Relaxed structures from a DFT study of a vacancy of O in MgO (Fm-3m)

They can include metastable forms and reference structures, such as a clean host or a free molecule. Learned potentials proposed many of the starting structures, and made any amorphous part.

A periodic cell (Mg80O79, charge +2), relaxed in HSE06:
159
Lattice="4.2019 8.4039 -8.4039 8.4039 8.4039 4.2019 8.4039 -8.4039 4.2019" pbc="T T T"
O 6.302 6.354 -6.356
Mg 4.204 6.303 -6.306
Mg 6.301 8.404 -6.104
O 8.392 2.107 -4.2
Mg 10.472 2.118 -4.204
O 2.106 4.196 -4.198
Mg 4.201 4.202 -4.202
O 6.297 4.208 -4.206
Mg 8.399 4.204 -4.202
O 10.508 4.197 -4.208
Mg 12.589 4.236 -4.204
O 4.212 6.31 -4.21
Mg 6.301 6.286 -4.17
O 8.392 6.31 -4.213
Mg 10.5 6.304 -4.207
O 6.301 8.404 -4.154
Mg 8.415 8.404 -4.175
O 10.491 8.404 -4.216
O 8.392 10.499 -4.213
Mg 10.5 10.505 -4.207
O 10.508 12.612 -4.208
Mg 12.589 12.573 -4.204
O 12.659 0 -2.156
O 14.706 2.05 -2.154
O 8.403 0 -2.101
Mg 10.477 0 -2.089
Mg 4.199 2.102 -2.099
O 6.291 2.095 -2.09
Mg 8.403 2.105 -2.101
O 10.515 2.095 -2.112
Mg 12.608 2.102 -2.104
O 4.194 4.196 -2.092
Mg 6.302 4.2 -2.097
O 8.403 4.202 -2.101
Mg 10.504 4.2 -2.106
O 12.613 4.196 -2.11
Mg 14.704 4.236 -2.085
O 6.304 6.298 -2.09
Mg 8.403 6.299 -2.101
O 10.502 6.298 -2.112
Mg 12.603 6.308 -2.108
O 14.7 6.31 -2.095
Mg 16.8 6.308 -2.099
O 8.403 8.404 -2.101
Mg 10.506 8.404 -2.12
O 12.603 8.404 -2.109
Mg 14.704 8.404 -2.104
O 16.799 8.404 -2.099
Mg 8.403 10.509 -2.101
O 10.502 10.51 -2.112
Mg 12.603 10.5 -2.108
O 14.7 10.499 -2.095
Mg 16.8 10.5 -2.099
Mg 10.504 12.608 -2.106
O 12.613 12.613 -2.11
Mg 14.704 12.573 -2.085
O 2.101 2.05 -2.048
Mg 6.335 -2.117 0.001
O 8.414 -2.106 -0.002
Mg 10.51 -2.1 -0.004
Mg 4.401 0 0.001
O 6.351 0 0.001
Mg 8.423 0 0.001
O 10.518 0 -0.013
Mg 12.591 0 0.031
O 4.149 2.051 0
Mg 6.334 2.118 0.001
O 8.414 2.107 -0.002
Mg 10.51 2.101 -0.004
O 12.616 2.094 -0.008
Mg 14.705 2.118 0.032
Mg 2.1 2.304 -0.001
Mg 4.218 4.236 0.002
O 6.299 4.197 0.006
Mg 8.408 4.204 0
O 10.51 4.208 0.003
Mg 12.605 4.202 0
O 14.701 4.196 -0.004
Mg 16.803 4.2 0
Mg 6.306 6.304 0.005
O 8.414 6.31 0.011
Mg 10.506 6.287 -0.032
O 12.594 6.31 0.008
Mg 14.701 6.304 0.004
O 16.796 6.298 0.002
Mg 18.876 6.286 -0.002
Mg 8.391 8.404 -0.027
O 10.505 8.404 -0.048
Mg 12.619 8.404 -0.032
O 14.692 8.404 0.013
Mg 16.788 8.404 -0.002
O 18.86 8.404 -0.001
Mg 20.81 8.404 -0.001
Mg 10.506 10.522 -0.032
O 12.594 10.498 0.008
Mg 14.701 10.504 0.004
Mg 10.505 8.404 1.902
O 4.147 0 2.047
Mg 6.302 -4.202 2.101
O 8.412 -4.208 2.108
Mg 10.506 -4.168 2.085
Mg 4.199 -2.101 2.098
O 6.295 -2.094 2.09
Mg 8.411 -2.096 2.099
O 10.51 -2.094 2.094
Mg 12.607 -2.096 2.108
Mg 6.334 0 2.115
O 8.411 0 2.098
Mg 10.506 0 2.103
O 12.608 0 2.109
Mg 14.704 0 2.12
Mg 4.199 2.102 2.098
O 6.295 2.095 2.09
Mg 8.41 2.096 2.099
O 10.51 2.095 2.094
Mg 12.607 2.097 2.108
O 14.708 2.107 2.112
Mg 6.302 4.202 2.101
O 8.412 4.209 2.108
Mg 10.506 4.169 2.085
O 12.598 4.209 2.11
Mg 14.706 4.205 2.105
O 16.807 4.202 2.101
O 6.31 6.31 2.112
Mg 8.406 6.303 2.103
Mg 12.603 6.303 2.103
O 14.695 6.31 2.112
Mg 16.807 6.299 2.101
O 18.919 6.31 2.09
Mg 14.734 8.404 2.089
O 10.505 6.354 2.153
O 8.458 8.404 2.155
O 12.551 8.404 2.156
O 8.456 -6.354 4.201
O 10.504 -4.15 4.202
O 8.397 -2.094 4.196
Mg 10.504 -2.078 4.202
O 12.612 -2.094 4.208
Mg 8.406 0 4.2
O 10.504 0 4.202
Mg 12.603 0 4.204
O 14.719 0 4.216
O 8.397 2.095 4.196
Mg 10.504 2.079 4.202
O 12.612 2.095 4.208
Mg 14.71 2.101 4.207
O 16.818 2.095 4.213
O 10.504 4.151 4.202
Mg 12.621 4.169 4.204
O 14.703 4.208 4.208
Mg 16.812 4.2 4.202
Mg 10.504 6.101 4.202
O 8.456 6.354 4.201
O 12.552 6.354 4.202
O 12.596 -4.208 6.295
Mg 14.674 0 6.289
O 14.714 2.094 6.314
Mg 16.81 2.102 6.305
O 12.596 4.209 6.295

A periodic cell (Mg80O79, charge +1, net moment 1 μB), relaxed in HSE06:
159
Lattice="4.2019 8.4039 -8.4039 8.4039 8.4039 4.2019 8.4039 -8.4039 4.2019" pbc="T T T"
Mg 4.201 6.302 -6.303
O 6.302 6.324 -6.325
Mg 6.302 8.404 -6.196
O 8.399 2.103 -4.201
Mg 10.489 2.111 -4.203
O 2.103 4.2 -4.201
Mg 4.201 4.202 -4.202
O 6.3 4.205 -4.204
Mg 8.402 4.203 -4.202
O 10.506 4.2 -4.204
Mg 12.596 4.218 -4.203
O 4.206 6.306 -4.205
Mg 6.302 6.294 -4.187
O 8.398 6.306 -4.207
Mg 10.503 6.303 -4.204
O 6.302 8.404 -4.184
Mg 8.411 8.404 -4.188
O 10.499 8.404 -4.208
O 8.398 10.502 -4.207
Mg 10.503 10.505 -4.204
O 10.506 12.609 -4.204
Mg 12.596 12.59 -4.203
O 8.403 0 -2.101
Mg 10.49 0 -2.094
O 12.627 0 -2.124
O 2.1 2.081 -2.08
Mg 4.201 2.102 -2.101
O 6.297 2.098 -2.096
Mg 8.403 2.103 -2.101
O 10.509 2.098 -2.106
Mg 12.605 2.102 -2.101
O 14.706 2.081 -2.123
O 4.198 4.199 -2.097
Mg 6.302 4.201 -2.099
O 8.403 4.202 -2.101
Mg 10.504 4.201 -2.103
O 12.608 4.199 -2.105
Mg 14.705 4.218 -2.092
O 6.303 6.301 -2.097
Mg 8.403 6.301 -2.101
O 10.503 6.301 -2.105
Mg 12.604 6.305 -2.104
O 14.704 6.306 -2.098
Mg 16.804 6.305 -2.1
O 8.403 8.404 -2.101
Mg 10.505 8.404 -2.109
O 12.604 8.404 -2.104
Mg 14.706 8.404 -2.103
O 16.804 8.404 -2.1
Mg 8.403 10.507 -2.101
O 10.503 10.507 -2.105
Mg 12.604 10.503 -2.104
O 14.704 10.503 -2.098
Mg 16.804 10.503 -2.1
Mg 10.504 12.607 -2.103
O 12.608 12.609 -2.105
Mg 14.705 12.59 -2.092
Mg 6.318 -2.11 0
O 8.407 -2.103 -0.001
Mg 10.506 -2.101 -0.002
Mg 4.308 0 0
O 6.321 0 0
Mg 8.411 0 0.001
O 10.51 0 -0.005
Mg 12.597 0 0.015
O 4.18 2.08 0
Mg 6.318 2.11 0
O 8.407 2.103 -0.001
Mg 10.506 2.101 -0.002
O 12.61 2.098 -0.004
Mg 14.705 2.111 0.015
Mg 2.1 2.21 0
Mg 4.21 4.218 0.001
O 6.301 4.2 0.002
Mg 8.405 4.203 0
O 10.507 4.205 0.001
Mg 12.605 4.202 0
O 14.704 4.2 -0.002
Mg 16.805 4.201 0
Mg 6.304 6.303 0.002
O 8.408 6.306 0.005
Mg 10.505 6.294 -0.016
O 12.6 6.306 0.003
Mg 14.704 6.304 0.002
O 16.803 6.301 0.001
Mg 18.893 6.294 -0.001
Mg 8.396 8.404 -0.014
O 10.505 8.404 -0.019
Mg 12.614 8.404 -0.015
O 14.7 8.404 0.005
Mg 16.799 8.404 -0.001
O 18.89 8.404 0
Mg 20.902 8.404 -0.001
Mg 10.505 10.514 -0.015
O 12.6 10.502 0.003
Mg 14.704 10.505 0.002
Mg 10.504 8.404 1.994
Mg 6.302 -4.202 2.101
O 8.407 -4.205 2.104
Mg 10.505 -4.186 2.092
Mg 4.201 -2.102 2.101
O 6.299 -2.098 2.096
Mg 8.406 -2.099 2.1
O 10.506 -2.098 2.098
Mg 12.606 -2.099 2.104
O 4.179 0 2.079
Mg 6.317 0 2.109
O 8.406 0 2.1
Mg 10.505 0 2.102
O 12.606 0 2.104
Mg 14.705 0 2.109
Mg 4.201 2.102 2.101
O 6.299 2.098 2.096
Mg 8.406 2.099 2.1
O 10.506 2.099 2.098
Mg 12.606 2.099 2.104
O 14.707 2.103 2.105
Mg 6.302 4.202 2.101
O 8.407 4.205 2.104
Mg 10.505 4.186 2.092
O 12.602 4.205 2.105
Mg 14.706 4.203 2.103
O 16.807 4.202 2.101
O 6.306 6.306 2.106
Mg 8.403 6.302 2.101
O 10.505 6.324 2.122
Mg 12.605 6.302 2.101
O 14.701 6.306 2.106
Mg 16.807 6.301 2.101
O 18.913 6.306 2.096
O 8.425 8.404 2.123
O 12.583 8.404 2.123
Mg 14.719 8.404 2.093
O 8.425 -6.324 4.201
O 10.504 -4.182 4.202
O 8.401 -2.098 4.2
Mg 10.504 -2.091 4.202
O 12.608 -2.098 4.204
Mg 8.405 0 4.201
O 10.504 0 4.202
Mg 12.604 0 4.202
O 14.711 0 4.208
O 8.401 2.099 4.2
Mg 10.504 2.091 4.202
O 12.608 2.099 4.204
Mg 14.708 2.101 4.204
O 16.812 2.098 4.207
O 10.504 4.183 4.202
Mg 12.614 4.186 4.203
O 14.705 4.205 4.204
Mg 16.809 4.201 4.202
Mg 10.504 6.195 4.202
O 8.425 6.324 4.202
O 12.584 6.324 4.202
O 12.601 -4.204 6.299
Mg 14.691 0 6.294
O 14.71 2.098 6.307
Mg 16.807 2.102 6.303
O 12.601 4.205 6.299

A periodic cell (Mg80O79), relaxed in HSE06:
159
Lattice="4.2019 8.4039 -8.4039 8.4039 8.4039 4.2019 8.4039 -8.4039 4.2019" pbc="T T T"
Mg 4.202 6.306 -6.305
O 6.303 6.304 -6.303
Mg 6.302 8.404 -6.303
Mg 8.403 10.505 -6.302
O 8.406 2.101 -4.201
Mg 10.505 2.101 -4.201
O 12.603 2.101 -4.2
Mg 4.202 4.217 -4.202
O 6.309 4.209 -4.202
Mg 8.407 4.204 -4.201
O 10.505 4.202 -4.202
O 4.201 6.305 -4.202
Mg 6.305 6.306 -4.202
O 8.405 6.304 -4.202
Mg 10.505 6.303 -4.202
O 6.302 8.404 -4.202
Mg 8.404 8.404 -4.202
O 10.505 8.404 -4.203
O 8.402 10.505 -4.204
Mg 10.502 10.505 -4.205
O 10.505 12.605 -4.203
Mg 6.302 0 -2.101
O 8.404 0 -2.1
Mg 10.504 0 -2.101
O 12.605 0 -2.101
O 2.093 2.101 -2.094
Mg 4.201 2.101 -2.085
O 6.309 2.101 -2.094
Mg 8.407 2.101 -2.098
O 10.505 2.101 -2.1
Mg 12.604 2.101 -2.1
O 14.705 2.101 -2.101
O 4.201 4.209 -2.094
Mg 6.302 4.201 -2.101
O 8.404 4.202 -2.1
Mg 10.504 4.202 -2.101
O 12.605 4.201 -2.101
Mg 14.706 4.202 -2.101
O 6.302 6.304 -2.101
Mg 8.403 6.303 -2.101
O 10.504 6.301 -2.101
Mg 12.605 6.299 -2.103
O 14.707 6.301 -2.101
Mg 6.302 8.404 -2.101
O 8.402 8.404 -2.101
Mg 10.505 8.404 -2.1
O 12.606 8.396 -2.108
Mg 14.706 8.404 -2.1
Mg 8.4 10.505 -2.104
O 10.497 10.505 -2.108
Mg 12.605 10.504 -2.116
O 14.714 10.505 -2.107
Mg 10.505 12.605 -2.1
O 12.606 12.613 -2.108
Mg 14.706 12.605 -2.1
O 10.497 -4.195 0
Mg 6.302 -2.101 0
O 8.402 -2.099 0
Mg 10.502 -2.098 0
Mg -0.001 0 -0.001
O 2.1 0 0.001
Mg 4.201 -0.003 0.004
O 6.302 0 0.001
Mg 8.403 0 0
O 10.505 0 0
Mg 12.605 0.001 0
Mg 2.098 2.101 0.004
O 4.201 2.101 0.003
Mg 6.304 2.101 0.004
O 8.405 2.101 0.002
Mg 10.505 2.101 0.001
O 12.605 2.101 0
Mg 14.706 2.101 -0.001
Mg 4.201 4.204 0.004
O 6.302 4.202 0.001
Mg 8.403 4.201 0
O 10.505 4.201 0
Mg 12.605 4.201 0
O 14.706 4.201 0
Mg 16.808 4.201 0
Mg 6.302 6.302 0
O 8.402 6.301 0
Mg 10.502 6.299 0
O 12.605 6.3 0
Mg 14.709 6.299 0
O 16.809 6.301 0
Mg 18.909 6.302 0
Mg 8.4 8.401 0
O 10.497 8.397 0
Mg 12.605 8.388 0
O 14.713 8.397 0
Mg 16.811 8.401 0.001
O 18.909 8.404 0
Mg 10.489 10.505 0
Mg 14.722 10.505 0
O 4.203 -4.202 2.101
Mg 6.302 -4.201 2.101
O 8.402 -4.202 2.101
Mg 10.505 -4.203 2.1
Mg 4.201 -2.102 2.102
O 6.302 -2.101 2.101
Mg 8.403 -2.102 2.101
O 10.504 -2.1 2.101
Mg 12.605 -2.098 2.104
O 4.201 0 2.101
Mg 6.302 -0.001 2.101
O 8.404 0 2.101
Mg 10.505 0 2.101
O 12.606 0 2.101
O 6.302 2.101 2.101
Mg 8.404 2.101 2.101
O 10.505 2.101 2.101
Mg 12.606 2.101 2.101
O 14.706 2.101 2.1
O 4.201 4.202 2.101
Mg 6.302 4.202 2.101
O 8.404 4.202 2.101
Mg 10.505 4.202 2.101
O 12.606 4.201 2.101
Mg 14.706 4.202 2.101
O 16.806 4.202 2.101
O 6.302 6.303 2.101
Mg 8.403 6.303 2.101
O 10.504 6.301 2.101
Mg 12.605 6.299 2.104
O 14.706 6.301 2.101
Mg 16.807 6.303 2.101
O 18.908 6.304 2.101
O 8.402 8.404 2.101
Mg 10.505 8.404 2.1
O 12.605 8.397 2.108
Mg 8.403 -4.203 4.201
O 10.504 -4.202 4.203
O 8.403 -2.103 4.2
Mg 10.504 -2.101 4.202
O 12.605 -2.099 4.204
Mg 8.404 -0.003 4.198
O 10.505 0 4.201
Mg 12.605 0 4.203
O 14.706 0 4.202
O 8.404 2.101 4.2
Mg 10.507 2.101 4.199
O 12.608 2.101 4.2
Mg 14.706 2.101 4.201
O 16.805 2.101 4.202
Mg 8.404 4.204 4.199
O 10.505 4.202 4.201
Mg 12.605 4.201 4.203
O 14.706 4.202 4.202
Mg 16.804 4.204 4.202
O 8.403 6.304 4.2
Mg 10.504 6.303 4.202
O 12.605 6.301 4.204
Mg 12.605 -2.101 6.304
O 12.607 0 6.303
Mg 14.706 -0.001 6.303
Mg 12.609 2.101 6.301
O 14.706 2.101 6.303
Mg 16.804 2.101 6.305

A periodic cell (Mg80O79, charge +2), relaxed in DD-r2SCAN (33.3% exact exchange):
159
Lattice="4.1658 8.3316 -8.3316 8.3316 8.3316 4.1658 8.3316 -8.3316 4.1658" pbc="T T T"
O 6.248 6.299 -6.3
Mg 4.167 6.248 -6.25
Mg 6.247 8.332 -6.05
O 8.32 2.088 -4.164
Mg 10.382 2.099 -4.167
O 2.088 4.16 -4.162
Mg 4.165 4.166 -4.165
O 6.243 4.171 -4.169
Mg 8.327 4.168 -4.165
O 10.417 4.16 -4.171
Mg 12.481 4.198 -4.167
Mg 10.41 6.249 -4.17
O 4.176 6.255 -4.173
O 8.32 6.255 -4.176
O 10.402 8.332 -4.179
O 8.32 10.408 -4.176
Mg 10.41 10.414 -4.17
O 10.417 12.503 -4.171
Mg 12.481 12.465 -4.167
Mg 6.247 6.232 -4.134
O 6.247 8.332 -4.117
Mg 8.343 8.332 -4.139
O 8.331 0 -2.082
Mg 10.387 0 -2.071
O 12.55 0 -2.136
O 14.579 2.033 -2.134
Mg 4.163 2.084 -2.081
O 6.237 2.076 -2.072
Mg 8.331 2.087 -2.082
O 10.425 2.076 -2.093
Mg 12.499 2.084 -2.084
O 4.158 4.159 -2.073
Mg 6.248 4.164 -2.078
O 8.331 4.166 -2.082
Mg 10.414 4.164 -2.087
O 12.504 4.159 -2.091
Mg 14.578 4.198 -2.067
O 6.25 6.244 -2.072
Mg 8.331 6.245 -2.082
O 10.412 6.244 -2.093
Mg 12.495 6.254 -2.089
O 14.574 6.255 -2.076
Mg 16.655 6.254 -2.08
O 8.331 8.332 -2.082
Mg 10.416 8.332 -2.102
O 12.494 8.332 -2.09
Mg 14.577 8.332 -2.085
O 16.655 8.332 -2.08
Mg 8.331 10.418 -2.082
O 10.412 10.42 -2.093
Mg 12.495 10.41 -2.089
O 14.574 10.408 -2.076
Mg 16.655 10.41 -2.08
Mg 10.414 12.499 -2.087
O 12.504 12.504 -2.091
Mg 14.578 12.465 -2.067
O 2.083 2.033 -2.031
Mg 6.28 -2.099 0.002
O 8.342 -2.088 -0.001
Mg 10.419 -2.082 -0.003
Mg 4.363 0 0.001
O 6.296 0 0.001
Mg 8.35 0 0.002
O 10.428 0 -0.012
Mg 12.483 0 0.031
O 4.113 2.033 0.001
Mg 6.28 2.099 0.002
O 8.342 2.088 -0.001
Mg 10.419 2.082 -0.003
O 12.507 2.076 -0.007
Mg 14.578 2.099 0.032
Mg 2.082 2.284 0.001
Mg 4.181 4.198 0.002
O 6.245 4.16 0.006
Mg 8.335 4.168 0.001
O 10.419 4.171 0.004
Mg 12.497 4.166 0.001
O 14.574 4.16 -0.003
Mg 16.658 4.164 0.001
Mg 6.252 6.249 0.006
Mg 10.415 6.232 -0.031
Mg 14.575 6.249 0.004
O 16.652 6.244 0.002
Mg 18.714 6.232 -0.001
O 8.342 6.255 0.011
O 12.486 6.255 0.008
Mg 8.319 8.332 -0.026
O 10.415 8.332 -0.047
Mg 12.511 8.332 -0.03
O 14.566 8.332 0.013
Mg 16.643 8.332 -0.001
O 18.697 8.332 0
Mg 20.63 8.332 0
Mg 10.415 10.431 -0.031
O 12.486 10.408 0.008
Mg 14.575 10.414 0.004
Mg 10.415 8.332 1.885
O 4.112 0 2.03
Mg 6.248 -4.166 2.083
O 8.34 -4.172 2.091
Mg 10.416 -4.133 2.068
Mg 4.164 -2.084 2.082
O 6.24 -2.076 2.073
Mg 8.338 -2.078 2.081
O 10.419 -2.077 2.077
Mg 12.499 -2.078 2.091
Mg 6.279 0 2.097
O 8.338 0 2.081
Mg 10.416 0 2.086
O 12.499 0 2.091
Mg 14.578 0 2.103
Mg 4.164 2.084 2.082
O 6.24 2.076 2.073
Mg 8.338 2.078 2.081
O 10.419 2.077 2.077
Mg 12.499 2.078 2.09
O 14.581 2.088 2.094
Mg 10.416 4.133 2.068
Mg 6.248 4.166 2.083
O 8.34 4.172 2.091
O 12.49 4.172 2.092
Mg 14.58 4.168 2.088
O 16.663 4.166 2.083
Mg 8.332 6.248 2.085
Mg 12.495 6.248 2.085
Mg 16.663 6.245 2.083
O 6.256 6.255 2.094
O 10.414 6.299 2.135
O 14.569 6.255 2.094
O 18.756 6.255 2.073
O 8.385 8.332 2.137
O 12.444 8.332 2.137
Mg 14.606 8.332 2.072
O 8.383 -6.299 4.166
O 10.414 -4.115 4.166
O 8.325 -2.076 4.161
Mg 10.414 -2.06 4.166
O 12.503 -2.077 4.172
Mg 8.333 0 4.164
O 10.414 0 4.166
Mg 12.494 0 4.169
O 14.592 0 4.18
O 8.325 2.077 4.161
Mg 10.414 2.06 4.166
O 12.503 2.077 4.172
Mg 14.584 2.082 4.171
O 16.673 2.076 4.177
O 10.414 4.115 4.166
Mg 12.513 4.133 4.168
O 14.576 4.171 4.172
Mg 16.667 4.164 4.166
Mg 10.414 6.047 4.166
O 8.383 6.299 4.166
O 12.445 6.299 4.167
O 12.488 -4.172 6.242
Mg 14.549 0 6.235
O 12.488 4.172 6.242
O 14.587 2.076 6.26
Mg 16.664 2.084 6.251

A periodic cell (Mg80O79, charge +1, net moment 1 μB), relaxed in DD-r2SCAN (33.3% exact exchange):
159
Lattice="4.1658 8.3316 -8.3316 8.3316 8.3316 4.1658 8.3316 -8.3316 4.1658" pbc="T T T"
O 6.248 6.269 -6.269
Mg 4.165 6.248 -6.248
Mg 6.248 8.332 -6.143
O 8.327 2.085 -4.165
Mg 10.399 2.092 -4.166
O 2.085 4.163 -4.164
Mg 4.165 4.166 -4.165
O 6.246 4.168 -4.167
Mg 8.329 4.167 -4.165
O 10.415 4.164 -4.168
Mg 12.488 4.182 -4.166
Mg 6.247 6.24 -4.15
Mg 10.412 6.249 -4.167
O 4.17 6.252 -4.169
O 8.326 6.252 -4.17
Mg 8.338 8.332 -4.152
O 10.409 8.332 -4.171
O 8.326 10.412 -4.17
Mg 10.412 10.414 -4.167
O 10.415 12.5 -4.168
Mg 12.488 12.482 -4.166
O 6.248 8.332 -4.147
O 8.331 0 -2.082
Mg 10.4 0 -2.075
O 12.519 0 -2.104
O 2.083 2.063 -2.061
Mg 4.165 2.084 -2.083
O 6.243 2.08 -2.078
Mg 8.331 2.085 -2.082
O 10.419 2.08 -2.087
Mg 12.497 2.084 -2.082
O 14.579 2.063 -2.104
O 4.162 4.163 -2.079
Mg 6.248 4.165 -2.081
O 8.331 4.166 -2.082
Mg 10.414 4.165 -2.084
O 12.5 4.163 -2.086
Mg 14.579 4.182 -2.074
O 6.249 6.247 -2.078
Mg 8.331 6.247 -2.082
O 10.413 6.247 -2.087
Mg 12.496 6.251 -2.085
O 14.577 6.251 -2.08
Mg 16.66 6.251 -2.082
O 8.331 8.332 -2.082
Mg 10.415 8.332 -2.09
O 12.496 8.332 -2.085
Mg 14.579 8.332 -2.084
O 16.66 8.332 -2.081
Mg 8.331 10.416 -2.082
O 10.413 10.417 -2.087
Mg 12.496 10.412 -2.085
O 14.577 10.412 -2.08
Mg 16.66 10.412 -2.082
Mg 10.414 12.498 -2.084
O 12.5 12.5 -2.086
Mg 14.579 12.482 -2.074
Mg 6.263 -2.092 0.001
O 8.335 -2.085 0
Mg 10.416 -2.083 -0.001
Mg 4.271 0 0.001
O 6.266 0 0.001
Mg 8.339 0 0.002
O 10.419 0 -0.005
Mg 12.488 0 0.015
O 4.144 2.063 0.001
Mg 6.263 2.092 0.001
O 8.335 2.085 0
Mg 10.416 2.083 -0.001
O 12.501 2.08 -0.003
Mg 14.579 2.092 0.016
Mg 2.082 2.19 0
Mg 4.174 4.182 0.001
O 6.247 4.164 0.003
Mg 8.333 4.167 0
O 10.416 4.168 0.002
Mg 12.497 4.166 0.001
O 14.577 4.164 -0.001
Mg 16.661 4.165 0.001
Mg 6.25 6.249 0.002
Mg 10.414 6.24 -0.015
Mg 14.578 6.249 0.002
O 16.658 6.247 0.001
Mg 18.73 6.24 0
O 8.336 6.252 0.005
O 12.492 6.252 0.004
Mg 8.324 8.332 -0.013
O 10.414 8.332 -0.018
Mg 12.505 8.332 -0.014
O 14.574 8.332 0.006
Mg 16.655 8.332 -0.001
O 18.727 8.332 0
Mg 20.723 8.332 0
Mg 10.414 10.424 -0.015
O 12.492 10.412 0.004
Mg 14.578 10.414 0.002
Mg 10.414 8.332 1.978
Mg 6.248 -4.166 2.083
O 8.335 -4.169 2.087
Mg 10.415 -4.15 2.075
Mg 4.165 -2.084 2.084
O 6.245 -2.08 2.079
Mg 8.334 -2.081 2.083
O 10.416 -2.08 2.081
Mg 12.497 -2.081 2.086
O 4.143 0 2.062
Mg 6.263 0 2.092
O 8.334 0 2.082
Mg 10.414 0 2.085
O 12.498 0 2.086
Mg 14.579 0 2.091
Mg 4.165 2.084 2.083
O 6.245 2.08 2.079
Mg 8.334 2.081 2.083
O 10.416 2.081 2.081
Mg 12.497 2.081 2.086
O 14.58 2.085 2.088
O 4.161 4.163 2.08
Mg 6.248 4.166 2.083
O 8.335 4.169 2.087
Mg 10.415 4.15 2.075
O 12.493 4.169 2.087
Mg 14.58 4.167 2.085
O 16.663 4.166 2.083
Mg 8.331 6.248 2.083
Mg 12.497 6.248 2.083
Mg 16.663 6.247 2.083
O 6.251 6.252 2.088
O 10.414 6.269 2.105
O 14.575 6.252 2.088
O 18.75 6.252 2.079
O 8.353 8.332 2.105
O 12.475 8.332 2.105
Mg 14.593 8.332 2.076
O 8.352 -6.269 4.166
O 10.414 -4.146 4.166
O 8.328 -2.08 4.164
Mg 10.414 -2.073 4.166
O 12.499 -2.08 4.169
Mg 8.332 0 4.166
O 10.414 0 4.166
Mg 12.495 0 4.167
O 14.585 0 4.172
O 8.328 2.081 4.164
Mg 10.414 2.073 4.166
O 12.499 2.081 4.169
Mg 14.581 2.083 4.168
O 16.667 2.08 4.171
O 10.414 4.146 4.166
Mg 12.506 4.15 4.167
O 14.578 4.168 4.169
Mg 16.664 4.165 4.166
Mg 10.414 6.142 4.166
O 8.352 6.269 4.166
O 12.476 6.269 4.166
Mg 14.565 0 6.241
Mg 16.662 2.084 6.249
O 12.493 4.169 6.246
O 14.583 2.08 6.254
